Relaxed structures from a DFT study of Se on Si's site at the double Shockley stacking fault (6,2) on (0001) in SiC (P63mc); 4H polytype

They can include metastable forms, forms that only their symmetry keeps from distorting, and reference structures, such as a clean host or a free molecule. Many lattices were held, and may come from another functional. Learned potentials proposed many of the starting structures, and made any amorphous part.

A periodic cell with the fault and a point defect at one site (144 C, 1 Se and 143 Si atoms), relaxed in r2SCAN:
288
Lattice="9.2277 -5.3276 0 0 10.6552 0 -1.538 0.8879 30.1994" pbc="T T T"
Si 4.615 -2.664 0.011
Si 7.691 -2.664 0.012
Si 0.001 0 0.011
Si 3.077 0 0.011
Si 6.152 0 0.011
Si 1.539 2.664 0.011
Si 4.614 2.664 0.011
Si 7.69 2.664 0.012
Si 0.001 5.328 0.012
Si 3.076 5.328 0.012
Si 6.152 5.328 0.012
Si 1.538 7.992 0.011
C 4.615 -2.664 1.897
C 7.691 -2.664 1.898
C 0.001 0 1.897
C 3.077 0 1.897
C 6.153 0 1.897
C 1.539 2.663 1.897
C 4.615 2.663 1.897
C 7.691 2.663 1.898
C 0.001 5.327 1.898
C 3.077 5.327 1.898
C 6.153 5.327 1.898
C 1.539 7.991 1.897
Si 7.691 -4.44 2.528
Si 3.077 -1.776 2.527
Si 6.153 -1.776 2.527
Si 1.539 0.887 2.527
Si 4.615 0.887 2.527
Si 7.691 0.887 2.528
Si 0.001 3.551 2.528
Si 3.077 3.551 2.527
Si 6.153 3.551 2.528
Si 1.539 6.215 2.528
Si 4.615 6.215 2.528
Si 0.001 8.879 2.527
C 7.691 -4.441 4.419
C 3.077 -1.777 4.419
C 6.153 -1.777 4.419
C 1.539 0.887 4.419
C 4.615 0.887 4.419
C 7.691 0.887 4.419
C 0.001 3.551 4.419
C 3.077 3.551 4.419
C 6.153 3.551 4.419
C 1.539 6.215 4.419
C 4.615 6.215 4.419
C 0.001 8.879 4.419
Si 4.615 -2.664 5.042
Si 7.691 -2.665 5.042
Si 0.001 -0.001 5.042
Si 3.077 -0.001 5.042
Si 6.153 -0.001 5.042
Si 1.539 2.663 5.042
Si 4.615 2.663 5.042
Si 7.691 2.663 5.042
Si 0.001 5.327 5.042
Si 3.077 5.327 5.042
Si 6.153 5.327 5.042
Si 1.539 7.991 5.042
C 4.614 -2.664 6.927
C 7.69 -2.665 6.928
C 0 -0.001 6.927
C 3.076 -0.001 6.927
C 6.152 -0.001 6.928
C 1.538 2.663 6.927
C 4.614 2.663 6.927
C 7.69 2.663 6.927
C 0 5.327 6.928
C 3.076 5.327 6.928
C 6.152 5.327 6.928
C 1.538 7.991 6.927
Si 6.152 -3.553 7.558
Si 1.538 -0.889 7.558
Si 4.614 -0.889 7.558
Si 7.69 -0.889 7.558
Si 0.001 1.775 7.558
Si 3.076 1.775 7.558
Si 6.152 1.775 7.558
Si 1.538 4.439 7.558
Si 4.614 4.439 7.558
Si 7.69 4.439 7.558
Si 0 7.103 7.558
Si 3.076 7.103 7.558
C 6.152 -3.553 9.449
C 1.538 -0.888 9.449
C 7.69 -0.889 9.449
C 0 1.775 9.449
C 3.076 1.775 9.449
C 6.152 1.775 9.449
C 4.614 4.439 9.449
C 0 7.103 9.449
C 3.076 7.103 9.449
C 4.614 -0.889 9.45
C 1.538 4.439 9.45
C 7.69 4.439 9.45
Si 4.614 -2.665 10.073
Si 7.691 -2.665 10.072
Si 0 -0.001 10.073
Si 3.076 -0.001 10.073
Si 6.153 -0.001 10.073
Si 1.538 2.663 10.073
Si 4.613 2.663 10.072
Si 7.69 2.663 10.073
Si 0 5.327 10.073
Si 3.076 5.327 10.073
Si 6.151 5.327 10.073
Si 1.538 7.991 10.072
C 4.615 -2.665 11.96
C 7.691 -2.665 11.958
C 0 -0.001 11.96
C 3.076 -0.001 11.96
C 6.153 -0.001 11.96
C 1.538 2.663 11.96
C 4.613 2.662 11.958
C 7.689 2.663 11.96
C 0 5.328 11.96
C 3.076 5.328 11.96
C 6.151 5.326 11.96
C 1.538 7.992 11.958
Si 3.077 -1.777 12.584
Si 6.155 -1.778 12.584
Si 1.538 0.887 12.586
Si 4.615 0.886 12.584
Si 7.69 0.887 12.587
Si 6.15 3.55 12.584
Si 0 3.552 12.584
Si 3.076 3.552 12.584
Si 1.538 6.218 12.584
Si 4.614 6.215 12.587
Si 7.689 6.214 12.584
Si -0.001 8.878 12.584
C 3.079 -1.777 14.47
C 6.158 -1.78 14.47
C 1.538 0.887 14.476
C 4.616 0.885 14.471
C 7.691 0.887 14.477
C 6.147 3.548 14.47
C 0.002 3.554 14.471
C 3.076 3.554 14.471
C 1.539 6.221 14.47
C 4.615 6.215 14.477
C 7.689 6.213 14.471
C -0.002 8.878 14.471
Si 6.154 -3.553 15.101
Si 4.621 -0.893 15.09
Si 7.692 -0.89 15.101
Si -0.005 1.778 15.093
Si 3.082 1.778 15.093
Si 6.151 1.774 15.101
Si 1.539 4.447 15.09
Si 4.613 4.438 15.101
Si 7.684 4.435 15.09
Si 0.001 7.105 15.101
Si 3.076 7.105 15.101
Si 1.539 9.76 15.093
C 4.626 -0.895 16.972
C 7.692 -0.888 16.992
C -0.012 1.783 16.981
C 3.089 1.783 16.981
C 6.153 1.774 16.992
C 4.613 4.44 16.992
C 7.679 4.433 16.972
C 1.538 4.452 16.972
C 0 7.104 16.992
C 3.078 7.104 16.992
C 6.152 7.102 16.992
C 1.539 9.752 16.981
Si 4.616 -2.666 17.614
Si 7.686 -2.662 17.614
Si 3.082 -0.003 17.574
Si 6.154 -0.001 17.613
Si 1.539 2.669 17.574
Si 4.619 2.666 17.614
Si 7.689 2.662 17.613
Si 0 5.329 17.613
Si 3.077 5.329 17.613
Si 6.151 5.327 17.613
Si 1.539 7.986 17.614
Si -0.004 10.652 17.574
C 7.694 -2.666 19.513
C 3.214 -0.079 19.476
C 6.162 -0.004 19.505
C 4.611 2.661 19.513
C 7.682 2.657 19.505
C 1.538 2.823 19.476
C -0.001 5.338 19.505
C 3.078 5.338 19.505
C 6.143 5.324 19.505
C 1.539 7.996 19.513
C 4.622 7.985 19.505
C -0.138 10.575 19.476
Se 1.538 0.888 19.63
Si 6.15 -1.775 20.143
Si 7.69 0.888 20.137
Si 6.154 3.553 20.143
Si 1.538 6.213 20.143
Si 4.614 6.216 20.137
Si 4.657 0.897 20.166
Si -0.029 3.585 20.166
Si 3.106 3.584 20.166
Si 7.647 6.225 20.166
Si -0.013 8.837 20.166
Si 3.09 8.838 20.166
C 7.688 -4.436 22.035
C 6.15 -1.774 22.028
C 4.615 0.891 22.035
C 7.69 0.888 22.025
C -0.004 3.552 22.035
C 3.079 3.552 22.035
C 6.153 3.553 22.028
C 1.538 6.214 22.028
C 4.614 6.216 22.025
C 0.001 8.877 22.035
C 3.074 8.877 22.035
C 1.537 0.889 22.115
Si 6.15 -3.549 22.667
Si 1.538 -0.869 22.664
Si 4.611 -0.886 22.663
Si 7.687 -0.888 22.667
Si 0.016 1.767 22.664
Si 3.059 1.767 22.664
Si 6.153 1.779 22.667
Si 1.538 4.437 22.663
Si 4.617 4.44 22.667
Si 7.692 4.442 22.663
Si 0.001 7.101 22.667
Si 3.074 7.102 22.667
C 6.148 -3.55 24.556
C 4.612 -0.886 24.554
C 7.687 -0.885 24.556
C -0.01 1.782 24.564
C 3.085 1.782 24.564
C 6.155 1.778 24.556
C 1.538 4.438 24.554
C 4.616 4.442 24.556
C 7.691 4.441 24.554
C -0.001 7.101 24.556
C 3.076 7.101 24.556
C 1.538 9.757 24.564
Si 7.689 -4.436 25.182
Si 6.149 -1.774 25.18
Si 1.538 0.888 25.169
Si 4.614 0.891 25.182
Si 7.69 0.888 25.181
Si -0.003 3.551 25.182
Si 3.079 3.551 25.182
Si 6.154 3.554 25.18
Si 1.538 6.213 25.18
Si 4.614 6.216 25.181
Si 0.002 8.878 25.182
Si 3.073 8.878 25.182
C 3.078 -1.777 27.067
C 6.152 -1.776 27.065
C 1.538 0.888 27.062
C 4.616 0.887 27.067
C 7.69 0.888 27.066
C 0 3.554 27.067
C 3.076 3.554 27.067
C 6.152 3.552 27.065
C 1.538 6.216 27.065
C 4.614 6.216 27.066
C 7.688 6.215 27.067
C -0.002 8.879 27.067
Si 4.614 -2.664 27.697
Si 7.69 -2.664 27.696
Si 0.001 0.001 27.695
Si 3.075 0.001 27.694
Si 6.152 0 27.697
Si 1.538 2.663 27.695
Si 4.614 2.664 27.696
Si 7.69 2.664 27.697
Si 0 5.328 27.697
Si 3.076 5.328 27.697
Si 6.152 5.327 27.697
Si 1.538 7.992 27.696
C 4.615 -2.664 29.589
C 7.69 -2.664 29.588
C 0.001 0 29.587
C 3.076 0 29.587
C 6.153 0 29.588
C 1.539 2.664 29.587
C 4.614 2.664 29.588
C 7.69 2.664 29.588
C 0.001 5.328 29.588
C 3.076 5.328 29.589
C 6.152 5.327 29.589
C 1.538 7.991 29.588

A periodic cell with the fault and a point defect at one site (144 C, 1 Se and 143 Si atoms), relaxed in r2SCAN:
288
Lattice="9.2277 -5.3276 0 0 10.6552 0 -1.538 0.8879 30.1994" pbc="T T T"
Si 4.615 -2.661 0.014
Si 7.692 -2.663 0.019
Si 0 0 0.013
Si 3.076 0.002 0.014
Si 6.151 0.001 0.014
Si 1.54 2.666 0.013
Si 4.612 2.667 0.014
Si 7.687 2.664 0.019
Si 0 5.33 0.019
Si 3.076 5.332 0.019
Si 6.152 5.33 0.02
Si 1.537 7.995 0.014
C 4.614 -2.662 1.9
C 7.691 -2.662 1.903
C 0 0.002 1.9
C 3.076 0.002 1.901
C 6.152 0.002 1.9
C 1.538 2.666 1.9
C 4.614 2.666 1.9
C 7.69 2.666 1.903
C 0.001 5.33 1.904
C 3.076 5.33 1.903
C 6.152 5.33 1.904
C 1.538 7.994 1.9
Si 7.691 -4.438 2.53
Si 3.076 -1.774 2.528
Si 6.152 -1.774 2.529
Si 1.538 0.89 2.528
Si 4.614 0.89 2.528
Si 7.69 0.89 2.529
Si 0.001 3.554 2.529
Si 3.076 3.554 2.528
Si 6.152 3.553 2.529
Si 1.538 6.218 2.53
Si 4.614 6.218 2.53
Si 0.001 8.881 2.529
C 7.691 -4.438 4.421
C 3.077 -1.774 4.42
C 6.153 -1.774 4.42
C 1.539 0.89 4.42
C 4.615 0.89 4.42
C 7.691 0.89 4.42
C 0.001 3.554 4.42
C 3.077 3.554 4.42
C 6.152 3.554 4.42
C 1.539 6.218 4.421
C 4.615 6.218 4.421
C 0.001 8.881 4.42
Si 4.615 -2.661 5.04
Si 7.691 -2.661 5.04
Si 0.001 0.002 5.04
Si 3.077 0.002 5.04
Si 6.153 0.002 5.04
Si 1.539 2.666 5.04
Si 4.614 2.666 5.04
Si 7.69 2.666 5.04
Si 0.001 5.33 5.04
Si 3.077 5.33 5.04
Si 6.153 5.33 5.04
Si 1.539 7.994 5.04
C 4.615 -2.661 6.925
C 7.691 -2.661 6.925
C 0.001 0.003 6.925
C 3.077 0.003 6.925
C 6.152 0.003 6.925
C 1.539 2.667 6.925
C 4.614 2.667 6.925
C 7.69 2.666 6.925
C 0.001 5.331 6.925
C 3.077 5.331 6.926
C 6.152 5.33 6.925
C 1.539 7.994 6.925
Si 6.153 -3.549 7.552
Si 1.539 -0.885 7.552
Si 4.615 -0.885 7.553
Si 7.691 -0.885 7.552
Si 0.001 1.779 7.552
Si 3.077 1.778 7.552
Si 6.152 1.778 7.552
Si 1.539 4.443 7.553
Si 4.615 4.443 7.553
Si 7.69 4.442 7.553
Si 0 7.107 7.553
Si 3.077 7.107 7.552
C 6.154 -3.55 9.444
C 1.539 -0.885 9.443
C 4.616 -0.886 9.444
C 7.692 -0.885 9.444
C 0.002 1.778 9.443
C 3.077 1.778 9.444
C 6.153 1.778 9.444
C 1.539 4.443 9.445
C 4.615 4.442 9.444
C 7.691 4.442 9.445
C 0.002 7.106 9.444
C 3.078 7.107 9.444
Si 4.617 -2.662 10.065
Si 7.692 -2.662 10.063
Si 0.001 0.002 10.064
Si 3.078 0.002 10.063
Si 6.155 0.002 10.064
Si 1.539 2.667 10.064
Si 4.615 2.666 10.063
Si 7.691 2.666 10.064
Si 0.001 5.331 10.065
Si 3.078 5.331 10.064
Si 6.153 5.33 10.065
Si 1.54 7.995 10.063
C 7.694 -2.663 11.948
C 3.079 0.002 11.949
C 1.54 2.667 11.95
C 4.615 2.665 11.949
C 1.541 7.996 11.948
C 4.618 -2.663 11.951
C 0.002 0.002 11.95
C 6.156 0.001 11.951
C 7.691 2.665 11.951
C 0.003 5.331 11.952
C 3.078 5.331 11.951
C 6.153 5.328 11.952
Si 7.691 -4.439 12.571
Si 3.081 -1.774 12.571
Si 6.158 -1.776 12.572
Si 1.541 0.89 12.57
Si 4.618 0.889 12.571
Si 7.693 0.89 12.577
Si 0.002 3.555 12.571
Si 3.079 3.555 12.571
Si 6.151 3.551 12.572
Si 1.541 6.222 12.572
Si 4.616 6.217 12.577
Si 0.001 8.881 12.571
C 3.081 -1.775 14.458
C 6.161 -1.779 14.457
C 1.54 0.89 14.457
C 4.619 0.887 14.458
C 7.692 0.889 14.468
C 6.147 3.549 14.458
C 0.003 3.557 14.458
C 3.077 3.557 14.458
C 1.54 6.226 14.458
C 4.615 6.217 14.468
C 7.689 6.215 14.458
C -0.001 8.881 14.458
Si 6.155 -3.551 15.089
Si 4.626 -0.892 15.071
Si 7.693 -0.887 15.089
Si -0.003 1.78 15.072
Si 3.082 1.78 15.071
Si 6.152 1.776 15.089
Si 4.614 4.44 15.09
Si 7.682 4.436 15.073
Si 1.54 4.453 15.072
Si 0.001 7.108 15.089
Si 3.078 7.108 15.089
Si 1.54 9.765 15.071
C 6.154 -3.553 16.982
C 4.63 -0.895 16.953
C 7.693 -0.888 16.982
C -0.004 1.78 16.958
C 3.082 1.781 16.957
C 6.151 1.775 16.982
C 4.612 4.441 16.982
C 7.677 4.433 16.955
C 1.539 4.459 16.954
C 0 7.107 16.982
C 3.077 7.107 16.982
C 1.539 9.763 16.957
Si 3.091 -0.006 17.533
Si 1.538 2.681 17.534
Si -0.012 10.649 17.536
Si 4.616 -2.663 17.605
Si 7.689 -2.663 17.604
Si 6.154 0 17.605
Si 4.615 2.665 17.603
Si 7.689 2.664 17.605
Si 0.001 5.331 17.605
Si 3.076 5.331 17.605
Si 6.151 5.327 17.606
Si 1.538 7.992 17.604
C 3.153 -0.044 19.395
C 1.538 2.756 19.395
C -0.073 10.614 19.4
C 4.617 -2.66 19.499
C 7.692 -2.664 19.5
C 6.153 -0.002 19.499
C 4.612 2.664 19.499
C 7.687 2.668 19.499
C 0.003 5.331 19.499
C 3.073 5.332 19.499
C 6.152 5.325 19.5
C 1.538 7.995 19.5
Se 1.542 0.893 20.031
Si 7.668 -4.427 20.147
Si 6.151 -1.774 20.143
Si 4.637 0.9 20.145
Si 7.69 0.89 20.137
Si -0.022 3.567 20.145
Si 3.097 3.567 20.145
Si 6.153 3.554 20.143
Si 1.538 6.216 20.143
Si 4.614 6.218 20.138
Si 0 8.856 20.147
Si 3.077 8.856 20.145
C 7.699 -4.437 22.027
C 3.068 -1.765 22.026
C 6.149 -1.774 22.026
C 4.6 0.891 22.025
C 7.688 0.889 22.02
C 0.003 3.543 22.025
C 3.069 3.542 22.025
C 6.151 3.554 22.026
C 1.536 6.216 22.026
C 4.612 6.217 22.02
C 0.005 8.889 22.027
C 1.534 0.888 22.51
Si 6.152 -3.552 22.665
Si 4.608 -0.884 22.67
Si 7.69 -0.888 22.664
Si -0.004 1.779 22.745
Si 3.074 1.778 22.745
Si 6.148 1.776 22.664
Si 1.536 4.436 22.67
Si 4.61 4.439 22.664
Si 7.693 4.444 22.67
Si -0.002 7.107 22.665
Si 3.075 7.108 22.664
Si 1.536 9.766 22.746
C 4.606 -0.883 24.562
C 7.683 -0.881 24.554
C -0.055 1.808 24.623
C 3.126 1.807 24.623
C 6.157 1.778 24.554
C 1.536 4.434 24.562
C 4.617 4.447 24.554
C 7.694 4.444 24.563
C -0.005 7.097 24.555
C 3.077 7.098 24.554
C 6.143 7.106 24.554
C 1.536 9.707 24.624
Si 1.535 0.889 25.114
Si 6.147 -1.773 25.182
Si 4.626 0.896 25.209
Si 7.688 0.889 25.182
Si -0.015 3.562 25.209
Si 3.087 3.562 25.209
Si 6.153 3.555 25.182
Si 1.537 6.214 25.182
Si 4.612 6.217 25.182
Si 7.674 6.223 25.21
Si -0.003 8.865 25.209
Si 3.076 8.865 25.21
C 3.085 -1.779 27.087
C 6.154 -1.775 27.069
C 1.537 0.89 27.05
C 4.622 0.884 27.086
C 7.689 0.89 27.07
C -0.001 3.565 27.086
C 3.075 3.564 27.086
C 6.148 3.552 27.069
C 1.537 6.221 27.069
C 4.613 6.217 27.07
C 7.68 6.212 27.087
C -0.01 8.876 27.086
Si 4.619 -2.663 27.708
Si 7.69 -2.663 27.704
Si 0.005 0.005 27.696
Si 3.069 0.005 27.696
Si 6.155 -0.002 27.708
Si 1.537 2.659 27.696
Si 4.611 2.665 27.704
Si 7.684 2.664 27.707
Si 0.001 5.335 27.707
Si 3.074 5.335 27.707
Si 6.147 5.326 27.707
Si 1.538 7.995 27.704
C 4.618 -2.663 29.598
C 7.69 -2.662 29.595
C 0.001 0.002 29.592
C 3.075 0.003 29.592
C 6.155 0 29.598
C 1.538 2.665 29.591
C 4.613 2.666 29.595
C 7.686 2.665 29.597
C 0 5.334 29.597
C 3.075 5.334 29.597
C 6.148 5.327 29.597
C 1.538 7.994 29.595

A periodic cell with the fault and a point defect at one site (144 C, 1 Se and 143 Si atoms), relaxed in r2SCAN:
288
Lattice="9.2277 -5.3276 0 0 10.6552 0 -1.538 0.8879 30.1994" pbc="T T T"
Si 4.614 -2.664 0.011
Si 7.689 -2.664 0.012
Si -0.001 0 0.012
Si 3.075 0.001 0.011
Si 6.151 0 0.011
Si 1.538 2.664 0.011
Si 4.613 2.665 0.011
Si 7.689 2.664 0.012
Si -0.001 5.328 0.012
Si 3.075 5.328 0.012
Si 6.151 5.328 0.012
Si 1.537 7.992 0.011
C 4.614 -2.664 1.896
C 7.69 -2.664 1.897
C 0 0 1.897
C 3.076 0 1.897
C 6.152 0 1.896
C 1.538 2.664 1.897
C 4.614 2.664 1.896
C 7.69 2.664 1.897
C 0 5.327 1.897
C 3.076 5.328 1.897
C 6.152 5.328 1.897
C 1.538 7.991 1.896
Si 7.69 -4.44 2.528
Si 3.076 -1.776 2.528
Si 6.152 -1.776 2.528
Si 1.538 0.888 2.528
Si 4.614 0.888 2.528
Si 7.69 0.888 2.528
Si 0 3.552 2.528
Si 3.076 3.552 2.528
Si 6.152 3.552 2.528
Si 1.538 6.215 2.528
Si 4.614 6.216 2.528
Si 0 8.879 2.528
C 7.69 -4.44 4.419
C 3.076 -1.776 4.419
C 6.152 -1.776 4.419
C 1.538 0.888 4.419
C 4.614 0.888 4.419
C 7.69 0.888 4.419
C 0 3.551 4.419
C 3.076 3.552 4.419
C 6.152 3.552 4.419
C 1.538 6.215 4.419
C 4.614 6.215 4.419
C 0 8.879 4.419
Si 4.614 -2.664 5.043
Si 7.69 -2.664 5.043
Si 0 0 5.043
Si 3.076 0 5.043
Si 6.152 0 5.043
Si 1.538 2.664 5.043
Si 4.614 2.664 5.043
Si 7.69 2.664 5.043
Si 0 5.328 5.043
Si 3.076 5.328 5.043
Si 6.152 5.328 5.043
Si 1.538 7.991 5.043
C 4.613 -2.663 6.928
C 7.689 -2.663 6.928
C 0 0 6.928
C 3.075 0 6.928
C 6.151 0 6.928
C 1.538 2.664 6.928
C 4.613 2.664 6.928
C 7.689 2.664 6.928
C -0.001 5.328 6.928
C 3.076 5.328 6.928
C 6.151 5.328 6.928
C 1.538 7.992 6.928
Si 6.151 -3.552 7.559
Si 1.538 -0.888 7.559
Si 4.613 -0.888 7.56
Si 7.689 -0.888 7.56
Si 0 1.776 7.559
Si 3.075 1.776 7.559
Si 6.151 1.776 7.559
Si 1.538 4.44 7.56
Si 4.613 4.44 7.56
Si 7.689 4.44 7.559
Si 0 7.104 7.559
Si 3.076 7.104 7.559
C 6.151 -3.551 9.451
C 1.537 -0.887 9.45
C 4.613 -0.888 9.451
C 7.689 -0.887 9.451
C -0.001 1.777 9.45
C 3.075 1.776 9.45
C 6.151 1.776 9.451
C 1.537 4.441 9.451
C 4.613 4.44 9.451
C 7.689 4.44 9.451
C -0.001 7.104 9.45
C 3.075 7.104 9.45
Si 4.613 -2.664 10.075
Si 7.689 -2.663 10.075
Si -0.001 0.001 10.075
Si 3.075 0.001 10.075
Si 6.151 0.001 10.076
Si 1.537 2.665 10.075
Si 4.613 2.664 10.075
Si 7.689 2.664 10.075
Si -0.001 5.329 10.075
Si 3.075 5.329 10.075
Si 6.151 5.328 10.075
Si 1.537 7.992 10.074
C 4.614 -2.663 11.961
C 7.69 -2.663 11.96
C 0 0.001 11.961
C 3.075 0.001 11.961
C 6.151 0.001 11.962
C 1.537 2.666 11.96
C 4.612 2.664 11.96
C 7.689 2.665 11.961
C -0.001 5.33 11.961
C 3.075 5.33 11.961
C 6.151 5.328 11.961
C 1.537 7.993 11.96
Si 7.689 -4.439 12.588
Si 3.075 -1.775 12.587
Si 6.153 -1.776 12.587
Si 1.538 0.89 12.586
Si 4.613 0.889 12.588
Si 7.689 0.889 12.589
Si -0.001 3.554 12.587
Si 3.075 3.554 12.587
Si 6.149 3.552 12.587
Si 1.537 6.218 12.588
Si 4.613 6.216 12.589
Si 0 8.88 12.587
C 7.69 -4.439 14.474
C 3.076 -1.775 14.474
C 6.155 -1.777 14.472
C 1.538 0.89 14.473
C 4.613 0.888 14.475
C 7.689 0.889 14.476
C 0 3.556 14.472
C 3.075 3.555 14.472
C 6.148 3.551 14.472
C 1.538 6.219 14.473
C 4.614 6.217 14.476
C 0 8.88 14.474
Si 6.153 -3.552 15.102
Si 1.538 -0.886 15.095
Si 4.618 -0.892 15.094
Si 7.691 -0.887 15.103
Si 0.002 1.782 15.097
Si 3.074 1.782 15.097
Si 6.15 1.776 15.102
Si 1.538 4.444 15.101
Si 4.612 4.441 15.102
Si 7.685 4.436 15.093
Si -0.001 7.105 15.102
Si 3.076 7.104 15.102
C 6.154 -3.553 16.99
C 1.538 -0.883 16.991
C 4.623 -0.897 16.979
C 7.692 -0.887 16.991
C 0.001 1.784 16.983
C 3.074 1.783 16.983
C 6.149 1.774 16.99
C 1.537 4.444 16.981
C 4.611 4.44 16.99
C 7.679 4.431 16.978
C -0.002 7.105 16.989
C 3.077 7.105 16.989
Si 7.691 -2.663 17.619
Si -0.018 0.01 17.563
Si 3.093 0.01 17.565
Si 6.154 -0.001 17.616
Si 1.537 2.668 17.632
Si 4.611 2.664 17.619
Si 7.687 2.658 17.618
Si 0.004 5.328 17.62
Si 3.071 5.328 17.62
Si 6.148 5.327 17.616
Si 1.538 7.986 17.614
Si 4.615 7.986 17.618
C 3.218 -0.049 19.434
C -0.145 10.606 19.434
C 7.688 -2.655 19.507
C 6.161 -0.005 19.507
C 7.678 2.65 19.508
C 1.536 2.723 19.485
C 4.614 2.672 19.507
C -0.005 5.331 19.508
C 3.079 5.331 19.508
C 6.14 5.322 19.506
C 1.537 7.982 19.496
C 4.623 7.978 19.508
Si 7.642 -4.411 20.131
Si 6.151 -1.775 20.136
Si 4.659 0.916 20.131
Si 7.692 0.881 20.134
Si 0.012 3.547 20.128
Si 3.061 3.547 20.127
Si 6.15 3.553 20.136
Si 1.537 6.207 20.127
Si 4.608 6.209 20.134
Si -0.004 8.845 20.144
Si 3.077 8.845 20.144
Se 1.536 0.426 20.292
C 7.691 -4.433 22.02
C 3.086 -1.777 22.032
C 6.151 -1.771 22.024
C 4.61 0.894 22.02
C 7.686 0.891 22.023
C -0.004 3.562 22.022
C 3.077 3.563 22.022
C 6.15 3.557 22.024
C 1.536 6.22 22.022
C 4.615 6.218 22.023
C -0.014 8.878 22.032
C 1.536 0.922 22.183
Si 6.146 -3.545 22.657
Si 4.616 -0.887 22.66
Si 7.686 -0.881 22.653
Si -0.031 1.814 22.681
Si 3.104 1.815 22.68
Si 6.155 1.783 22.656
Si 1.536 4.443 22.655
Si 4.614 4.447 22.653
Si 7.684 4.441 22.66
Si -0.006 7.102 22.659
Si 3.079 7.102 22.659
Si 1.536 9.736 22.672
C 6.149 -3.549 24.55
C 7.688 -0.886 24.549
C 6.151 1.778 24.55
C 4.613 4.442 24.549
C 4.612 -0.884 24.553
C -0.008 1.78 24.564
C 3.081 1.779 24.564
C 1.537 4.441 24.551
C 7.688 4.444 24.553
C -0.002 7.103 24.552
C 3.075 7.103 24.552
C 1.536 9.757 24.565
Si 6.151 -1.773 25.176
Si 1.537 0.885 25.178
Si 4.618 0.889 25.182
Si 7.689 0.889 25.176
Si -0.002 3.558 25.181
Si 3.076 3.558 25.18
Si 6.15 3.554 25.175
Si 1.537 6.216 25.176
Si 4.612 6.217 25.176
Si 7.683 6.217 25.182
Si -0.003 8.877 25.182
Si 3.076 8.877 25.182
C 7.687 -4.439 27.066
C 3.077 -1.776 27.066
C 6.151 -1.775 27.062
C 1.537 0.889 27.063
C 4.615 0.889 27.066
C 7.688 0.889 27.062
C -0.001 3.554 27.065
C 3.075 3.554 27.065
C 6.151 3.553 27.062
C 1.537 6.216 27.063
C 4.613 6.216 27.062
C -0.003 8.879 27.066
Si 4.614 -2.664 27.696
Si 7.689 -2.663 27.696
Si -0.001 0 27.696
Si 3.076 0 27.695
Si 6.152 0 27.696
Si 1.537 2.665 27.695
Si 4.613 2.665 27.695
Si 7.688 2.664 27.696
Si -0.001 5.33 27.695
Si 3.075 5.33 27.695
Si 6.15 5.328 27.696
Si 1.537 7.992 27.695
C 4.614 -2.664 29.587
C 7.689 -2.663 29.587
C 0 0.001 29.587
C 3.075 0 29.587
C 6.152 0 29.587
C 1.538 2.664 29.586
C 4.613 2.665 29.587
C 7.688 2.664 29.587
C -0.001 5.329 29.587
C 3.075 5.329 29.587
C 6.151 5.328 29.587
C 1.537 7.992 29.587
